Relaxed structures from a DFT study of the reaction H2 → H* + H* (dissociative adsorption) on bare Ru(0001)

They can include metastable forms and reference structures, such as a clean host or a free molecule. Learned potentials proposed many of the starting structures, and made any amorphous part.

A slab (H2Ru64), relaxed in r2SCAN+rVV10 with the first 32 atoms held:
66
Lattice="10.788 0 0 -5.394 9.3427 0 0 0 22.5" pbc="T T F"
Ru 0 1.557 6
Ru 2.697 1.557 6
Ru 5.394 1.557 6
Ru 8.091 1.557 6
Ru -1.348 3.893 6
Ru 1.349 3.893 6
Ru 4.046 3.893 6
Ru 6.743 3.893 6
Ru -2.697 6.229 6
Ru 0 6.229 6
Ru 2.697 6.229 6
Ru 5.394 6.229 6
Ru -4.045 8.564 6
Ru -1.348 8.564 6
Ru 1.349 8.564 6
Ru 4.046 8.564 6
Ru 1.349 0.779 8.126
Ru 4.045 0.779 8.126
Ru 6.743 0.779 8.126
Ru 9.44 0.779 8.126
Ru 0 3.114 8.126
Ru 2.697 3.114 8.126
Ru 5.394 3.114 8.126
Ru 8.091 3.114 8.126
Ru -1.348 5.45 8.126
Ru 1.349 5.45 8.126
Ru 4.046 5.45 8.126
Ru 6.743 5.45 8.126
Ru -2.697 7.786 8.126
Ru 0 7.786 8.126
Ru 2.697 7.786 8.126
Ru 5.394 7.786 8.126
Ru -1.352 3.886 10.237
Ru 1.34 3.898 10.248
Ru 6.744 3.897 10.248
Ru 0.003 6.235 10.24
Ru -1.351 8.562 10.248
Ru -0.001 1.56 10.26
Ru 2.696 1.56 10.252
Ru 5.389 1.56 10.252
Ru 8.086 1.56 10.262
Ru 4.042 3.893 10.252
Ru -2.703 6.232 10.25
Ru 2.694 6.229 10.26
Ru 5.391 6.229 10.26
Ru -4.047 8.566 10.261
Ru 1.344 8.567 10.262
Ru 4.042 8.566 10.255
Ru 1.347 0.787 12.302
Ru 4.039 0.778 12.303
Ru 6.736 0.784 12.3
Ru 9.435 0.783 12.305
Ru 0.004 3.097 12.298
Ru 2.689 3.119 12.303
Ru 5.392 3.121 12.303
Ru 8.083 3.099 12.301
Ru 4.038 5.447 12.302
Ru 1.368 5.455 12.298
Ru 6.711 5.455 12.298
Ru -2.717 7.81 12.299
Ru 0.01 7.802 12.301
Ru 2.691 7.787 12.305
Ru 5.391 7.788 12.305
Ru -1.364 5.463 12.399
H -1.548 5.024 14.033
H -1.164 5.885 14.035

A slab (H2Ru64), relaxed in r2SCAN+rVV10 with the first 32 atoms held:
66
Lattice="10.788 0 0 -5.394 9.3427 0 0 0 22.5" pbc="T T F"
Ru 0 1.557 6
Ru 2.697 1.557 6
Ru 5.394 1.557 6
Ru 8.091 1.557 6
Ru -1.348 3.893 6
Ru 1.348 3.893 6
Ru 4.045 3.893 6
Ru 6.743 3.893 6
Ru -2.697 6.228 6
Ru 0 6.228 6
Ru 2.697 6.228 6
Ru 5.394 6.228 6
Ru -4.045 8.564 6
Ru -1.348 8.564 6
Ru 1.348 8.564 6
Ru 4.045 8.564 6
Ru 1.348 0.779 8.126
Ru 4.045 0.779 8.126
Ru 6.743 0.779 8.126
Ru 9.44 0.779 8.126
Ru 0 3.114 8.126
Ru 2.697 3.114 8.126
Ru 5.394 3.114 8.126
Ru 8.091 3.114 8.126
Ru -1.348 5.45 8.126
Ru 1.348 5.45 8.126
Ru 4.045 5.45 8.126
Ru 6.743 5.45 8.126
Ru -2.697 7.786 8.126
Ru 0 7.786 8.126
Ru 2.697 7.786 8.126
Ru 5.394 7.786 8.126
Ru -1.348 3.896 10.248
Ru 1.344 3.888 10.241
Ru 4.037 3.897 10.248
Ru 2.701 6.235 10.236
Ru 1.346 8.561 10.248
Ru -0.005 1.56 10.263
Ru 2.695 1.559 10.26
Ru 5.392 1.56 10.252
Ru 8.086 1.56 10.253
Ru 6.739 3.892 10.252
Ru -2.7 6.229 10.261
Ru -0.007 6.232 10.25
Ru 5.391 6.228 10.26
Ru -4.049 8.566 10.255
Ru -1.351 8.567 10.26
Ru 4.04 8.567 10.262
Ru 1.344 0.782 12.306
Ru 4.044 0.786 12.302
Ru 6.736 0.776 12.303
Ru 9.431 0.781 12.3
Ru -0.009 3.097 12.301
Ru 2.702 3.095 12.298
Ru 5.386 3.119 12.303
Ru 8.088 3.12 12.303
Ru 6.734 5.447 12.302
Ru -1.379 5.456 12.299
Ru 4.063 5.455 12.298
Ru -2.7 7.787 12.305
Ru -0.02 7.81 12.298
Ru 2.706 7.801 12.301
Ru 5.388 7.787 12.305
Ru 1.328 5.454 12.399
H 1.043 5.094 14.036
H 1.641 5.826 14.029

A slab (H2Ru64), relaxed in r2SCAN+rVV10 with the first 32 atoms held:
66
Lattice="10.788 0 0 -5.394 9.3427 0 0 0 22.5" pbc="T T F"
Ru 0 1.557 6
Ru 2.697 1.557 6
Ru 5.394 1.557 6
Ru 8.091 1.557 6
Ru -1.348 3.893 6
Ru 1.349 3.893 6
Ru 4.046 3.893 6
Ru 6.743 3.893 6
Ru -2.697 6.229 6
Ru 0 6.229 6
Ru 2.697 6.229 6
Ru 5.394 6.229 6
Ru -4.045 8.564 6
Ru -1.348 8.564 6
Ru 1.349 8.564 6
Ru 4.046 8.564 6
Ru 1.349 0.779 8.126
Ru 4.045 0.779 8.126
Ru 6.743 0.779 8.126
Ru 9.44 0.779 8.126
Ru 0 3.114 8.126
Ru 2.697 3.114 8.126
Ru 5.394 3.114 8.126
Ru 8.091 3.114 8.126
Ru -1.348 5.45 8.126
Ru 1.349 5.45 8.126
Ru 4.046 5.45 8.126
Ru 6.743 5.45 8.126
Ru -2.697 7.786 8.126
Ru 0 7.786 8.126
Ru 2.697 7.786 8.126
Ru 5.394 7.786 8.126
Ru 5.392 1.559 10.249
Ru 8.089 1.553 10.245
Ru 1.346 3.893 10.247
Ru 4.044 3.894 10.248
Ru 0.003 6.232 10.247
Ru 5.387 6.233 10.244
Ru -1.35 8.566 10.247
Ru -0.003 1.557 10.255
Ru 2.694 1.558 10.25
Ru -1.352 3.894 10.254
Ru 6.74 3.894 10.255
Ru -2.7 6.228 10.253
Ru 2.697 6.229 10.253
Ru -4.049 8.565 10.254
Ru 1.347 8.567 10.253
Ru 4.045 8.566 10.26
Ru 1.349 0.784 12.3
Ru 4.043 0.777 12.295
Ru 6.736 0.78 12.297
Ru 9.435 0.784 12.302
Ru 0.008 3.098 12.3
Ru 2.691 3.12 12.295
Ru 5.38 3.11 12.299
Ru 8.087 3.103 12.317
Ru 1.362 5.439 12.327
Ru 4.038 5.449 12.298
Ru -1.354 5.451 12.346
Ru 6.728 5.461 12.317
Ru -2.709 7.805 12.3
Ru -0.005 7.808 12.327
Ru 2.707 7.794 12.302
Ru 5.394 7.785 12.302
H 8.085 4.668 13.397
H 0.014 6.236 13.389

A slab (H2Ru64), relaxed in r2SCAN+rVV10 with the first 32 atoms held:
66
Lattice="10.788 0 0 -5.394 9.3427 0 0 0 22.5" pbc="T T F"
Ru 0 1.557 6
Ru 2.697 1.557 6
Ru 5.394 1.557 6
Ru 8.091 1.557 6
Ru -1.348 3.893 6
Ru 1.349 3.893 6
Ru 4.046 3.893 6
Ru 6.743 3.893 6
Ru -2.697 6.229 6
Ru 0 6.229 6
Ru 2.697 6.229 6
Ru 5.394 6.229 6
Ru -4.045 8.564 6
Ru -1.348 8.564 6
Ru 1.349 8.564 6
Ru 4.046 8.564 6
Ru 1.349 0.779 8.126
Ru 4.045 0.779 8.126
Ru 6.743 0.779 8.126
Ru 9.44 0.779 8.126
Ru 0 3.114 8.126
Ru 2.697 3.114 8.126
Ru 5.394 3.114 8.126
Ru 8.091 3.114 8.126
Ru -1.348 5.45 8.126
Ru 1.349 5.45 8.126
Ru 4.046 5.45 8.126
Ru 6.743 5.45 8.126
Ru -2.697 7.786 8.126
Ru 0 7.786 8.126
Ru 2.697 7.786 8.126
Ru 5.394 7.786 8.126
Ru 2.695 1.556 10.247
Ru 5.393 1.559 10.248
Ru 8.089 1.558 10.249
Ru -1.351 3.893 10.247
Ru 4.046 3.894 10.246
Ru 6.74 3.894 10.249
Ru 2.694 6.229 10.246
Ru -1.352 8.566 10.247
Ru 1.348 8.568 10.246
Ru -0.003 1.556 10.254
Ru 1.348 3.893 10.252
Ru -2.701 6.229 10.253
Ru -0.001 6.231 10.252
Ru 5.392 6.231 10.254
Ru -4.048 8.564 10.258
Ru 4.044 8.565 10.255
Ru 1.347 0.769 12.301
Ru 4.042 0.781 12.293
Ru 6.736 0.778 12.296
Ru 9.433 0.786 12.299
Ru -0.02 3.091 12.326
Ru 2.713 3.107 12.322
Ru 5.386 3.115 12.296
Ru 8.096 3.121 12.294
Ru -1.381 5.448 12.326
Ru 6.742 5.449 12.3
Ru 4.046 5.458 12.297
Ru -2.709 7.793 12.301
Ru -0.002 7.812 12.322
Ru 2.701 7.789 12.297
Ru 5.39 7.785 12.304
Ru 1.359 5.459 12.362
H 1.371 3.877 13.379
H -0.003 6.261 13.376

A slab (H2Ru64), relaxed in r2SCAN+rVV10 with the first 32 atoms held:
66
Lattice="10.788 0 0 -5.394 9.3427 0 0 0 22.5" pbc="T T F"
Ru 0 1.557 6
Ru 2.697 1.557 6
Ru 5.394 1.557 6
Ru 8.091 1.557 6
Ru -1.348 3.893 6
Ru 1.349 3.893 6
Ru 4.046 3.893 6
Ru 6.743 3.893 6
Ru -2.697 6.229 6
Ru 0 6.229 6
Ru 2.697 6.229 6
Ru 5.394 6.229 6
Ru -4.045 8.564 6
Ru -1.348 8.564 6
Ru 1.349 8.564 6
Ru 4.046 8.564 6
Ru 1.349 0.779 8.126
Ru 4.045 0.779 8.126
Ru 6.743 0.779 8.126
Ru 9.44 0.779 8.126
Ru 0 3.114 8.126
Ru 2.697 3.114 8.126
Ru 5.394 3.114 8.126
Ru 8.091 3.114 8.126
Ru -1.348 5.45 8.126
Ru 1.349 5.45 8.126
Ru 4.046 5.45 8.126
Ru 6.743 5.45 8.126
Ru -2.697 7.786 8.126
Ru 0 7.786 8.126
Ru 2.697 7.786 8.126
Ru 5.394 7.786 8.126
Ru -0.002 1.545 10.234
Ru 2.691 1.562 10.247
Ru 5.392 1.56 10.248
Ru 8.092 1.562 10.247
Ru 4.044 3.897 10.249
Ru 6.738 3.896 10.249
Ru -1.354 8.569 10.243
Ru 1.35 8.569 10.245
Ru -1.348 3.897 10.257
Ru 1.342 3.897 10.256
Ru -2.696 6.228 10.254
Ru -0.001 6.236 10.261
Ru 2.693 6.229 10.252
Ru 5.392 6.231 10.255
Ru -4.047 8.564 10.257
Ru 4.044 8.564 10.257
Ru 1.354 0.785 12.297
Ru 4.041 0.778 12.295
Ru 6.741 0.782 12.295
Ru 9.431 0.785 12.297
Ru -0.006 3.072 12.319
Ru 2.698 3.127 12.297
Ru 5.39 3.116 12.297
Ru 8.08 3.125 12.297
Ru 4.043 5.449 12.302
Ru 6.737 5.449 12.302
Ru -2.711 7.788 12.3
Ru 2.706 7.791 12.299
Ru 5.392 7.787 12.303
Ru -0.005 7.871 12.325
Ru -1.373 5.445 12.356
Ru 1.367 5.443 12.364
H 0.021 4.508 13.39
H 0.06 6.441 13.353

A slab (H2Ru64), relaxed in r2SCAN+rVV10 with the first 32 atoms held:
66
Lattice="10.788 0 0 -5.394 9.3427 0 0 0 22.5" pbc="T T F"
Ru 0 1.557 6
Ru 2.697 1.557 6
Ru 5.394 1.557 6
Ru 8.091 1.557 6
Ru -1.348 3.893 6
Ru 1.348 3.893 6
Ru 4.045 3.893 6
Ru 6.743 3.893 6
Ru -2.697 6.228 6
Ru 0 6.228 6
Ru 2.697 6.228 6
Ru 5.394 6.228 6
Ru -4.045 8.564 6
Ru -1.348 8.564 6
Ru 1.348 8.564 6
Ru 4.045 8.564 6
Ru 1.348 0.779 8.126
Ru 4.045 0.779 8.126
Ru 6.743 0.779 8.126
Ru 9.44 0.779 8.126
Ru 0 3.114 8.126
Ru 2.697 3.114 8.126
Ru 5.394 3.114 8.126
Ru 8.091 3.114 8.126
Ru -1.348 5.45 8.126
Ru 1.348 5.45 8.126
Ru 4.045 5.45 8.126
Ru 6.743 5.45 8.126
Ru -2.697 7.786 8.126
Ru 0 7.786 8.126
Ru 2.697 7.786 8.126
Ru 5.394 7.786 8.126
Ru -0.002 1.553 10.248
Ru 2.69 1.56 10.243
Ru 8.094 1.561 10.244
Ru 4.042 3.895 10.249
Ru 6.741 3.895 10.25
Ru -2.703 6.232 10.244
Ru 2.699 6.233 10.243
Ru 5.392 1.558 10.256
Ru -1.351 3.895 10.261
Ru 1.346 3.894 10.262
Ru -0.002 6.224 10.251
Ru 5.392 6.229 10.255
Ru -4.047 8.566 10.255
Ru -1.35 8.565 10.256
Ru 1.346 8.566 10.256
Ru 4.042 8.567 10.255
Ru 1.348 0.781 12.3
Ru 4.027 0.788 12.319
Ru 6.752 0.789 12.32
Ru 9.434 0.78 12.3
Ru -0.002 3.101 12.324
Ru 2.706 3.111 12.3
Ru 5.391 3.129 12.299
Ru 8.074 3.111 12.301
Ru 6.738 5.449 12.299
Ru -1.367 5.46 12.321
Ru 1.36 5.46 12.321
Ru 4.042 5.45 12.299
Ru -2.707 7.783 12.3
Ru -0.005 7.784 12.32
Ru 2.703 7.783 12.3
Ru 5.39 7.786 12.301
H 5.393 0.007 13.385
H 0 4.671 13.382
